Relaxed structures: MnTl on amorphous Al2O3

The learned potential PET-MAD made the oxide and the electrode by melting and quenching. DFT then relaxed the atoms toward forces of 0.1 eV/Å.

A periodic stack of oxide and electrode (Al58Mn30O87Tl30), relaxed in r2SCAN:
205
Lattice="10.5 0 0 0 10.5 0 0 0 28.7164" pbc="T T T"
O 8.626 2.459 0.152
O 0.553 6.763 0.303
O 8.575 8.391 0.348
Al 1.295 3.099 0.405
O 6.162 6.761 0.369
O 4.107 10.262 0.444
O 8.778 5.88 0.512
Al 8.183 10.201 0.482
O 3.087 2.603 0.64
Al 4.424 1.399 0.729
O 10.4 4.038 1.105
Al 4.864 5.821 1.078
O 1.525 9.519 1.05
Al 7.196 7.816 1.278
O 0.682 1.563 1.401
O 3.254 6.443 1.406
O 6.716 9.445 1.521
Al 10.207 5.713 1.674
Al 8.954 2.392 1.909
O 8.332 0.696 1.988
O 5.586 1.498 2.053
O 7.603 3.524 2.46
O 5.551 5.08 2.474
Al 6.682 0.166 2.779
Al 1.762 9.574 2.768
O 0.902 6.297 2.877
O 7.156 7.089 2.889
Al 2.589 6.583 3.014
Al 7.446 5.237 3.064
Al 0.75 1.372 3.192
Al 6.207 2.69 3.199
O 9.182 5.597 3.277
O 2.454 0.591 3.398
O 9.955 2.574 3.39
O 0.172 10.119 3.475
O 2.528 8.237 3.675
O 3.122 5.259 4.021
O 5.845 9.523 4.063
O 6.969 1.379 4.16
O 4.877 3.235 4.212
Al 4.946 5.034 4.158
Al 6.389 7.831 4.285
Al 10.412 6.236 4.371
O 6.81 4.837 4.695
O 5.042 6.761 4.739
O 1.167 2.033 5.028
Al 10.306 3.151 5.028
Al 10.367 9.578 5.128
Al 2.399 0.825 5.186
O 0.236 7.799 5.17
O 0.588 4.795 5.276
Al 2.223 8.287 5.512
Al 2.378 4.989 5.648
Al 5.122 10.126 5.619
O 4.053 1.068 5.75
O 7.386 7.899 5.712
Al 7.597 1.403 5.814
O 1.522 9.899 5.813
Al 4.683 2.752 5.912
O 8.781 2.853 5.867
O 8.985 10.373 5.876
O 3.971 8.846 6.062
Al 7.487 4.106 6.187
O 2.654 6.686 6.23
O 3.513 3.933 6.387
Al 4.412 7.145 6.392
O 6.364 2.735 6.489
O 6.568 0.034 6.562
Al 7.843 9.3 6.741
O 8.049 5.359 7.182
Al 7.276 6.887 7.372
O 5.554 6.753 7.551
O 8.073 8.28 8.095
Tl 1.681 2.23 9.064
Tl 10.187 4.888 9.096
Tl 10.048 9.191 9.925
Tl 8.63 1.67 10.219
Tl 5.347 6.5 10.518
Tl 3.032 0.078 10.777
Tl 6.816 9.419 11.024
Tl 3.12 4.13 11.058
Tl 1.162 6.807 11.205
Tl 6.715 3.893 11.516
Tl 8.455 6.605 11.585
Tl 10.308 3.695 12.238
Mn 4.426 8.601 12.265
Tl 0.394 0.385 12.738
Mn 3.542 6.566 12.681
Tl 5.423 1.3 12.771
Mn 2.266 8.841 12.775
Mn 10.104 8.272 13.353
Mn 8.298 9.807 13.392
Mn 4.751 4.652 13.5
Mn 1.855 4.969 13.597
Mn 5.736 6.765 13.705
Mn 5.955 9.086 13.677
Tl 8.255 2.003 13.876
Mn 9.949 5.906 13.924
Mn 7.449 5.297 13.997
Mn 1.564 7.137 14.002
Mn 3.344 10.412 14.041
Tl 2.597 2.516 14.051
Mn 7.991 7.602 14.134
Mn 3.799 8.106 14.555
Mn 3.58 5.885 14.913
Mn 1.582 9.32 14.922
Mn 9.808 9.791 15.296
Mn 7.428 9.986 15.351
Mn 5.801 5.309 15.525
Mn 5.027 10.117 15.472
Mn 1.159 5.385 15.62
Mn 10.172 7.454 15.559
Tl 5.555 2.548 15.742
Mn 6.192 7.707 15.78
Mn 8.068 6.27 15.936
Tl 9.396 3.897 16.096
Mn 1.946 7.374 16.404
Tl 1.232 1.08 16.494
Mn 8.508 8.526 16.595
Mn 3.305 9.419 16.573
Mn 4.333 7.488 16.721
Mn 0.607 8.891 17.064
Tl 8.584 1.193 17.262
Tl 3.383 4.914 17.424
Tl 6.079 9.399 18.059
Tl 3.89 1.178 18.218
Tl 10.165 6.41 18.234
Tl 6.46 6.103 18.273
Tl 1.025 3.494 18.756
Tl 6.326 2.973 19.238
Tl 2.918 8.125 19.171
Tl 9.18 9.369 19.232
Tl 1.325 0.264 19.958
O 2.065 5.98 21.318
O 9.674 7.453 21.395
O 5.744 1.778 21.518
O 7.814 4.404 21.713
O 4.861 4.455 21.667
Al 6.39 5.337 21.982
Al 0.662 6.77 21.976
O 6.702 7.041 21.96
Al 3.427 5.4 22.187
Al 8.297 7.942 22.299
O 7.256 9.398 22.328
Al 6.442 0.448 22.411
Al 5.635 2.983 22.819
Al 9.054 4.412 22.855
Al 5.638 8.259 22.851
O 0.04 5.288 22.976
O 4.081 6.993 22.986
O 4.951 9.96 23.058
O 1.225 7.808 23.35
O 7.016 1.649 23.609
O 2.735 4.439 23.609
O 6.079 4.726 23.754
O 8.876 7.586 24.014
O 4.485 2.258 24.054
Al 4.184 0.412 24.287
O 9.008 3.536 24.273
Al 1.118 4.868 24.336
Al 2.734 7.274 24.258
O 6.231 7.732 24.429
O 2.519 0.917 24.703
Al 2.826 2.862 24.673
Al 5.627 6.085 24.798
Al 8.043 2.263 24.864
Al 0 7.671 24.853
O 1.14 3.287 25.107
O 1.299 6.378 25.247
O 3.07 8.817 25.235
O 0.211 9.439 25.418
O 4.029 6.428 25.497
Al 7.769 7.679 25.467
Al 1.843 10.075 25.646
O 5.097 0.449 25.822
O 9.365 1.43 25.774
O 7.79 9.464 25.951
Al 5.148 2.197 26.11
O 6.862 2.544 26.144
O 3.68 3.177 26.234
O 6.824 6.186 26.177
Al 10.454 2.819 26.335
Al 9.356 10.237 26.326
O 9.378 7.397 26.461
Al 4.042 7.873 26.473
Al 6.275 9.989 26.776
O 9.75 4.244 26.965
O 5.443 8.551 27.103
O 1.93 10.268 27.384
O 0.856 2.107 27.696
Al 6.354 5.602 27.73
O 2.922 7.706 27.841
O 7.06 0.5 28.004
O 5.184 2.309 28.034
Al 7.059 2.369 27.971
Al 3.658 3.635 27.957
O 9.691 10.371 28.074
O 7.161 4.176 28.17
O 4.678 5.063 28.203
Al 9.539 7.191 28.191
O 2.123 4.574 28.274
Al 8.946 4.205 28.468
Al 0.746 0.505 28.614
Al 2.175 6.289 28.606
Al 2.826 9.335 28.591

A periodic stack of oxide and electrode (Al58Mn30O87Tl30), relaxed in r2SCAN:
205
Lattice="10.5 0 0 0 10.5 0 0 0 28.2061" pbc="T T T"
O 2.01 1.898 0.269
O 6.81 2.692 0.254
O 6.498 7.747 0.559
Al 7.947 1.429 0.8
Al 1.827 8.117 0.767
O 1.847 9.928 0.753
O 3.773 8.192 0.989
Al 10.476 10.103 0.981
O 4.785 3.848 1.095
O 10.473 3.336 1.236
Al 6.618 4.358 1.159
Al 1.085 4.819 1.295
O 1.914 6.508 1.534
Al 2.084 0.937 1.713
O 0.136 8.411 1.664
O 10.023 5.544 1.989
O 8.337 0.818 2.348
O 6.302 5.746 2.334
Al 6.826 7.413 2.311
O 0.497 0.652 2.447
Al 3.821 3.488 2.536
O 7.638 3.767 2.468
Al 9.373 3.963 2.477
O 2.307 4.387 2.686
Al 10.097 7.129 2.723
Al 4.121 8.408 2.701
O 3.348 1.727 2.771
O 8.391 7.508 3.13
O 5.826 8.667 3.1
Al 2.312 6.095 3.194
Al 9.622 1.153 3.459
O 3.771 6.935 3.633
O 3.28 9.643 3.639
O 9.721 2.907 3.863
O 4.823 3.89 3.945
Al 6.701 4.686 3.918
O 0.862 6.721 3.952
Al 3.819 0.769 4.189
O 8.579 5.27 4.546
O 5.552 0.635 4.677
Al 6.027 9.4 4.775
O 6.359 6.301 4.879
Al 8.066 6.988 4.916
O 9.465 0.32 4.997
O 7.129 3.339 5.147
Al 4.691 6.766 5.228
Al 8.905 3.697 5.263
O 7.497 8.76 5.4
Al 3.926 3.911 5.545
Al 2.991 9.19 5.543
O 2.373 3.061 5.643
O 4.682 8.527 5.627
O 2.98 0.462 5.737
O 9.591 7.593 5.717
Al 6.239 1.964 5.845
Al 0.705 6.833 5.755
Al 9.135 9.285 5.933
O 3.835 5.537 6.013
O 1.848 8.092 6.061
O 0.6 5.227 6.358
O 4.678 2.555 6.464
O 9.843 2.8 6.51
Al 9.14 1.151 6.68
Al 1.004 3.605 6.704
O 7.424 1.239 6.808
Al 3.035 1.801 6.993
O 9.529 10.112 7.397
O 1.813 2.702 8.013
Tl 7.05 6.372 8.709
Tl 7.547 9.863 9.219
Tl 3.16 0.044 9.255
Tl 9.761 4.883 9.594
Tl 4.204 5.231 9.562
Mn 1.755 2.754 10.016
Tl 5.216 2.056 10.25
Tl 2.378 7.899 10.224
Tl 10.356 0.512 10.42
Tl 9.745 7.849 10.944
Mn 1.601 5.368 11.031
Tl 5.46 7.984 11.306
Mn 3.056 3.626 11.625
Mn 2.194 1.258 11.688
Mn 0.543 3.232 11.671
Tl 8.364 2.612 11.903
Tl 7.463 5.626 11.887
Mn 5.135 4.003 12.219
Mn 3.782 10.256 12.152
Mn 3.583 6.075 12.277
Mn 10.2 5.476 12.537
Tl 6.584 0.147 12.56
Mn 1.193 9.544 12.721
Mn 1.464 7.137 12.854
Mn 4.255 1.83 13.039
Mn 0.221 1.259 13.139
Mn 9.345 9.934 13.064
Mn 1.8 4.805 13.179
Mn 3.444 8.297 13.216
Mn 2.102 2.588 13.535
Mn 9.972 7.851 13.687
Mn 5.143 6.147 13.758
Mn 2.543 0.277 14.041
Mn 4.005 4.055 14.019
Tl 7.287 7.976 14.04
Mn 10.488 3.642 14.184
Mn 9.035 5.689 14.406
Tl 6.769 3.792 14.585
Mn 3.064 6.21 14.611
Mn 1.664 8.381 14.743
Mn 0.571 6.052 14.819
Mn 0.241 10.081 14.825
Tl 8.506 1.233 15.178
Mn 0.809 1.816 15.409
Mn 3.058 2.171 15.412
Mn 1.912 4.142 15.476
Tl 5.402 0.729 15.559
Tl 4.572 8.149 15.825
Tl 9.789 8.088 16.511
Tl 9.862 4.023 16.808
Tl 4.385 4.606 16.772
Tl 7.336 6.051 16.789
Tl 2.37 10.268 16.823
Tl 1.814 6.498 17.257
Tl 9.964 0.563 17.946
Tl 7.032 9.215 18.049
Tl 2.049 2.845 18.146
Tl 3.721 8.245 18.964
Tl 6.269 4.188 19.254
Tl 9.614 5.92 19.364
O 4.357 2.065 21.018
O 7.489 8.759 21.111
Al 3.037 0.826 21.235
O 7.299 1.222 21.209
O 1.879 10.07 21.19
O 9.796 3.654 21.444
O 4.542 4.697 21.493
O 9.705 0.897 21.572
O 2.03 2.26 21.734
Al 8.683 2.344 21.713
Al 8.325 10.161 21.732
Al 5.655 1.204 21.846
Al 3.484 3.393 21.922
O 4.481 10.315 21.907
Al 0.469 10.307 22.113
Al 0.811 3.446 22.248
Al 7.127 7.473 22.179
O 5.285 7.467 22.268
O 2.06 4.683 22.545
O 7.059 5.625 22.533
O 9.798 9.048 22.48
Al 5.252 5.729 22.605
Al 4.408 8.87 22.875
O 8.132 2.866 23.385
O 5.853 1.753 23.485
O 7.934 10.414 23.481
Al 7.954 4.62 23.73
O 3.73 3.213 23.787
O 7.707 7.761 23.822
O 0.848 0.244 23.867
O 0.437 3.05 23.989
O 2.965 8.835 23.965
Al 2.958 4.768 24.055
Al 8.99 9.004 24.088
O 4.508 5.686 24.268
Al 7.472 1.397 24.36
O 5.343 9.214 24.361
O 9.36 5.218 24.638
Al 1.466 9.338 24.74
Al 0.19 1.546 24.859
Al 4.838 2.27 24.864
O 10.491 8.431 25.05
Al 6.672 8.383 25.112
Al 0.262 4.337 25.177
O 7.024 4.724 25.29
O 3.758 0.987 25.43
O 9.068 1.137 25.441
O 1.834 5.203 25.359
Al 3.914 9.7 25.373
O 6.338 1.406 25.806
O 8.038 9.219 25.816
Al 5.371 5.369 25.855
O 2.29 9.783 26.247
O 1.148 1.857 26.279
O 4.806 3.65 26.292
O 6.247 7.063 26.256
Al 8.503 4.923 26.377
O 9.885 3.815 26.669
Al 10.3 7.896 26.731
O 4.968 9.285 26.84
Al 8.766 0.035 26.861
Al 2.625 1.01 26.95
O 9.041 6.672 26.929
Al 2.325 5.821 27.009
O 4.06 6.293 27.049
Al 5.797 0.352 27.125
O 1.384 7.337 27.343
Al 7.443 6.907 27.577
O 9.91 9.359 27.61
Al 0.42 2.669 27.821
Al 4.857 7.777 27.815
O 4.434 1.234 27.862
Al 5.104 2.853 27.862
O 1.675 4.499 27.901
O 7.307 5.175 27.892
O 7.309 0.121 27.966
O 9.604 1.219 28.174

A periodic stack of oxide and electrode (Al58Mn30O87Tl30), relaxed in r2SCAN:
205
Lattice="10.5 0 0 0 10.5 0 0 0 28.7304" pbc="T T T"
O 8.76 8.668 0.086
O 0.582 0.176 0.334
O 6.415 0.272 0.422
O 8.626 2.003 0.496
O 6.171 7.657 0.492
Al 7.068 9.122 0.723
Al 6.914 6.111 0.786
Al 9.832 7.444 0.845
Al 10.136 1.356 1.097
Al 3.849 6.229 1.399
Al 2.731 1.734 1.539
O 5.433 5.286 1.529
Al 2.32 8.981 1.558
O 8.466 6.628 1.71
Al 7.492 1.126 1.807
O 0.837 7.864 1.823
O 1.018 2.143 2.087
O 3.68 3.056 2.191
O 2.76 0.095 2.315
O 3.609 7.864 2.286
O 6.462 2.397 2.363
O 2.564 5.45 2.423
O 7.339 9.786 2.391
O 9.252 1.002 2.631
Al 5.411 3.73 2.556
Al 1.374 6.609 3.075
Al 8.617 6.182 3.393
O 10.373 5.78 3.538
Al 0.067 1.608 3.588
Al 2.926 3.964 3.558
O 7.554 4.866 3.804
O 4.6 4.459 4.012
Al 7.21 9.118 3.983
Al 2.71 0.466 4.069
Al 3.931 7.998 4.13
O 8.417 7.771 4.229
O 5.787 8.11 4.318
O 2.049 7.63 4.357
O 0.973 0.324 4.487
O 3.026 2.151 4.519
O 10.166 2.937 4.605
O 1.851 4.659 4.819
O 3.714 9.719 4.754
Al 0.068 4.659 4.985
O 7.197 10.411 5.274
Al 7.618 4.569 5.531
Al 4.686 5.08 5.63
O 4.161 6.787 5.563
O 5.708 2.594 5.659
O 9.128 5.632 5.771
Al 8.942 7.429 5.918
Al 4.037 2.356 6.016
Al 5.825 7.398 6.026
O 10.368 8.442 6.016
Al 1.548 7.714 6.069
Al 0.53 10.119 6.12
Al 7.013 1.599 6.154
O 8.174 2.978 6.237
O 6.289 5.582 6.191
Al 9.901 2.526 6.396
O 3.646 4.022 6.63
Al 3.735 9.859 6.568
Al 1.993 4.674 6.721
O 7.467 8.019 6.695
O 2.054 9.303 6.732
O 10.122 0.885 6.793
O 0.442 3.857 6.787
Al 6.805 9.658 6.919
O 3.737 0.999 7.011
O 1.601 6.315 6.989
O 5.177 8.907 6.955
O 6.956 0.691 7.668
Tl 8.331 4.188 9.431
Tl 9.684 7.122 9.354
Tl 2.125 5.259 9.723
Tl 4.467 0.712 10.065
Tl 7.765 1.132 10.069
Tl 3.77 7.956 10.641
Tl 0.313 2.593 10.674
Tl 0.043 9.889 10.918
Tl 5.42 5.09 11.02
Tl 7.257 8.645 10.994
Mn 0.043 5.531 11.624
Mn 1.165 7.387 11.593
Mn 8.158 5.714 11.653
Tl 2.834 2.881 12.433
Mn 9.438 7.544 12.359
Mn 8.665 3.792 12.536
Mn 2.532 5.548 12.633
Tl 6.058 2.327 12.826
Tl 2.833 0.028 13.047
Mn 4.771 6.695 13.143
Mn 5.337 8.884 13.141
Mn 0.306 4.069 13.216
Mn 2.778 7.904 13.181
Tl 9.161 1.238 13.278
Mn 7.011 7.149 13.285
Mn 0.463 8.951 13.53
Mn 8.667 9.163 13.608
Mn 6.71 4.915 13.698
Mn 9.056 5.808 13.704
Mn 0.845 6.484 13.836
Mn 4.406 4.68 13.927
Mn 8.449 3.751 14.761
Mn 1.921 4.434 14.762
Mn 3.143 6.325 14.816
Mn 4.441 8.433 14.944
Mn 7.145 8.381 15.068
Tl 5.907 0.306 15.154
Mn 5.598 6.507 15.249
Mn 1.809 8.376 15.234
Tl 0.841 2.027 15.348
Mn 9.732 7.62 15.345
Mn 10.447 9.971 15.328
Mn 10.248 4.933 15.374
Mn 7.84 6.185 15.447
Tl 3.812 2.93 16.024
Mn 1.184 6.477 16.221
Mn 8.564 9.498 16.214
Tl 8.395 1.644 16.497
Tl 6.363 4.223 16.677
Tl 3.056 10.31 16.701
Tl 3.533 6.904 17.473
Tl 6.39 7.816 17.679
Tl 1.341 4.173 17.778
Tl 9.264 6.06 17.809
Tl 0.449 8.695 17.814
Tl 5.401 1.272 18.317
Tl 1.08 1.136 18.828
Tl 8.293 9.814 18.894
Tl 8.59 3.416 19.11
Tl 5.083 5.527 20.242
Al 8.715 9.973 21.562
O 10.417 9.117 21.68
O 9.719 0.948 21.856
O 6.89 6.084 22.032
O 3.333 6.801 21.999
O 2.63 10.035 22.031
Al 8.407 2.139 22.128
O 7.375 0.625 22.161
O 4.813 1.423 22.158
O 1.567 1.875 22.231
O 7.1 3.4 22.151
O 5.307 8.888 22.235
Al 0.774 0.071 22.333
O 4.03 4.065 22.265
O 9.684 6.102 22.378
Al 3.47 8.487 22.457
Al 3.126 1.171 22.601
Al 5.414 3.094 22.63
O 9.494 3.49 22.563
Al 8.227 4.987 22.58
Al 9.82 7.805 22.65
O 8.15 8.553 22.595
Al 5.834 0.049 22.721
Al 6.609 7.659 22.683
Al 3.065 5.351 22.979
Al 0.671 3.176 23.076
O 1.361 4.816 23.356
O 0.814 10.26 24.087
Al 10.39 5.782 24.164
O 0.255 7.557 24.169
O 3.142 8.292 24.181
O 5.595 0.064 24.449
O 3.146 1.35 24.355
O 5.517 2.948 24.389
O 8.447 5.392 24.355
O 6.144 7.396 24.398
O 3.894 5.562 24.608
O 0.586 2.566 24.734
Al 4.375 7.261 24.961
Al 1.383 8.675 25.142
Al 1.573 0.979 25.177
Al 4.686 1.553 25.244
Al 7.253 6.266 25.349
Al 4.902 4.279 25.448
O 0.21 5.273 25.924
Al 5.8 9.66 26.009
O 6.07 5.309 26.121
O 2.192 10.025 26.128
O 3.968 3.02 26.266
Al 0.409 3.396 26.33
O 2.096 7.302 26.381
O 4.696 8.244 26.443
O 8.445 6.889 26.53
O 7.405 9.432 26.502
O 5.005 0.58 26.731
O 10.478 9.068 26.672
O 1.336 1.776 26.871
Al 8.814 8.608 26.99
O 9.313 3.604 27.102
Al 9.253 5.455 27.281
Al 2.752 2.711 27.44
Al 1.519 5.924 27.374
O 1.744 4.151 27.506
Al 3.322 7.941 27.511
Al 1.209 10.028 27.592
O 6.296 2.778 27.919
Al 5.381 1.379 28.238
Al 7.907 3.248 28.175
O 10.492 6.308 28.341
O 7.878 5.029 28.495
O 3.146 6.448 28.507
O 2.552 9.119 28.561
O 3.548 1.743 28.698

A periodic stack of oxide and electrode (Al58Mn30O87Tl30), relaxed in r2SCAN:
205
Lattice="10.5 0 0 0 10.5 0 0 0 28.2006" pbc="T T T"
O 9.09 5.677 0.005
O 8.424 0.179 0.254
O 8.25 2.784 0.477
Al 5.078 4.962 0.497
Al 7.829 6.863 0.644
O 5.517 3.201 0.74
O 6.064 6.352 0.777
O 3.357 5.115 0.982
O 4.768 0.542 1.104
O 3.925 8.331 1.1
Al 2.275 7.444 1.243
O 0.828 6.226 1.306
Al 3.116 10.005 1.275
Al 0.934 1.928 1.401
O 7.18 8.367 1.637
Al 7.08 3.008 1.715
Al 8.692 0.52 1.92
O 1.762 3.344 1.905
Al 5.475 7.858 1.938
O 2.344 0.968 1.988
O 1.64 8.988 2
O 8.572 6.501 2.316
O 10.049 1.587 2.448
O 7.161 1.308 2.509
Al 2.321 4.941 2.515
O 9.399 9.569 2.613
Al 5.551 0.577 2.692
Al 10.249 6.109 2.728
O 6.89 4.269 2.857
O 2.748 6.68 2.864
Al 8.377 8.197 2.963
Al 2.914 2.328 3.124
O 5.399 9.388 3.117
O 5.367 6.827 3.479
Al 0.597 9.052 3.492
O 3.489 4.008 3.564
O 4.498 1.574 3.701
O 0.757 5.021 3.674
Al 6.611 5.59 3.932
O 10.092 7.547 3.858
Al 0.004 1.483 4.144
O 1.663 2.014 4.367
Al 3.504 7.168 4.376
O 7.645 8.227 4.622
Al 5.997 8.969 4.743
O 0.169 10.315 4.701
O 1.996 8.381 4.837
O 9.168 2.083 5.117
O 8.056 5.67 5.133
Al 4.077 4.382 5.197
O 6.217 0.158 5.321
O 5.734 4.915 5.393
Al 1.204 5.068 5.391
O 2.931 5.747 5.437
Al 9.11 7.159 5.448
Al 4.88 1.532 5.503
O 4.478 8.339 5.459
Al 7.629 1.217 5.828
O 6.462 2.524 5.886
O 3.376 0.528 6.034
Al 2.129 2.006 6.118
O 3.737 2.906 6.069
Al 7.289 4.16 6.051
O 0.205 6.295 6.115
Al 3.109 9.312 6.08
O 1.02 3.593 6.311
Al 1.014 7.826 6.421
Al 10.07 10.312 6.445
O 9.888 8.539 6.465
Al 9.975 2.734 6.737
O 0.616 1.243 6.887
O 8.556 0.411 7.003
O 8.59 3.714 7.119
O 2.148 8.682 7.371
Tl 4.347 0.369 9.128
Tl 8.828 5.909 9.152
Tl 2.903 6.109 9.179
Tl 5.881 3.167 9.544
Tl 0.294 3.551 10.158
Tl 7.335 10.099 10.29
Tl 5.999 6.25 10.721
Tl 0.673 7.578 10.893
Tl 3.736 8.603 10.967
Tl 1.959 1.08 11.212
Tl 3.37 3.932 11.39
Tl 7.891 3.825 11.932
Tl 9.379 0.897 12.221
Tl 5.157 1.261 12.24
Tl 8.34 7.728 12.213
Mn 10.304 5.182 12.439
Mn 4.15 6.268 12.714
Mn 1.906 5.883 12.89
Mn 1.216 3.47 12.959
Mn 0.829 9.557 12.964
Mn 5.433 4.209 13.167
Mn 2.664 7.966 13.4
Mn 0.26 7.495 13.635
Tl 5.643 8.819 13.554
Mn 2.95 10.292 13.573
Mn 6.4 5.925 13.69
Mn 3.111 2.232 13.921
Mn 0.965 1.246 13.955
Mn 9.764 3.191 14.027
Mn 8.894 5.688 14.011
Mn 3.235 4.585 14.253
Tl 7.485 1.117 14.732
Mn 7.393 3.976 14.683
Mn 0.764 5.076 14.709
Mn 5.404 2.716 14.757
Mn 4.312 6.774 14.828
Mn 4.541 0.586 15.128
Mn 1.383 9.22 15.076
Mn 1.515 3.154 15.371
Mn 2.037 6.829 15.378
Mn 3.524 8.902 15.459
Mn 2.433 0.815 15.629
Mn 9.999 6.872 15.553
Tl 9.121 9.346 15.596
Mn 5.181 4.932 15.651
Mn 9.2 4.257 15.82
Mn 3.864 3.01 16.162
Tl 7.358 6.488 16.321
Mn 2.862 5.005 16.406
Tl 10.122 1.624 16.643
Tl 6.002 9.433 16.938
Tl 6.891 3.159 17.31
Tl 4.157 7.121 17.63
Tl 0.422 5.489 17.671
Tl 1.498 8.869 17.868
Tl 4.474 1.105 18.206
Tl 1.906 2.851 18.393
Tl 8.156 0.464 19.017
Tl 4.608 4.452 19.029
Tl 7.423 7.295 19.491
O 9.691 6.005 20.612
O 0.304 0.555 21.166
Al 10.469 7.25 21.554
O 1.49 8.23 21.622
O 3.215 0.218 21.671
O 8.106 1.762 21.703
Al 9.295 4.742 21.727
Al 1.56 10.039 21.69
Al 9.794 1.63 22.008
O 10.426 3.367 21.963
O 7.588 4.439 22.004
O 5.218 2.87 22.134
Al 3.813 1.741 22.235
Al 6.965 2.825 22.407
O 9.305 8.23 22.355
O 1.082 5.921 22.489
O 6.543 7.287 22.487
O 2.841 3.233 22.558
Al 1.352 4.115 22.726
Al 2.389 7.181 22.892
O 3.678 5.847 22.958
Al 4.38 4.206 23.113
O 3.842 8.283 23.07
Al 7.811 8.434 23.189
Al 7.473 5.866 23.289
O 9.245 5.548 23.386
Al 5.034 6.984 23.469
O 1.664 10.19 23.518
Al 3.442 9.895 23.651
O 4.288 0.952 23.837
O 9.734 1.124 23.794
O 5.915 5.14 23.762
O 7.295 9.949 23.75
O 6.891 2.194 24.181
Al 8.052 0.83 24.379
O 0.987 4.353 24.43
Al 0.203 6.011 24.359
O 7.76 7.29 24.585
O 1.466 7.354 24.552
Al 0.63 0.481 24.654
O 4.51 3.557 24.833
Al 5.249 1.968 24.9
O 5.156 6.889 25.316
O 3.394 9.3 25.41
O 1.31 1.883 25.565
Al 5.368 5.064 25.565
Al 0.578 3.486 25.878
O 10.036 5.922 25.997
Al 6.763 7.391 26.032
Al 1.84 8.441 25.969
O 8.323 0.592 26.132
O 0.862 9.962 26.097
O 9.368 3.258 26.339
O 7.005 5.356 26.327
O 5.096 1.187 26.52
Al 4.474 9.941 26.626
Al 8.672 4.906 26.67
O 6.049 9.168 26.652
Al 1.72 0.916 27.037
O 4.415 4.761 27.051
O 1.261 4.497 27.218
Al 7.704 9.696 27.201
O 7.989 7.913 27.323
Al 8.99 1.746 27.474
O 1.639 7.448 27.496
O 2.973 2.387 27.718
Al 2.865 4.154 27.747
Al 0.362 6.08 27.673
O 2.977 10.279 27.687
O 0.324 1.5 28.016
Al 4.619 1.866 28.128
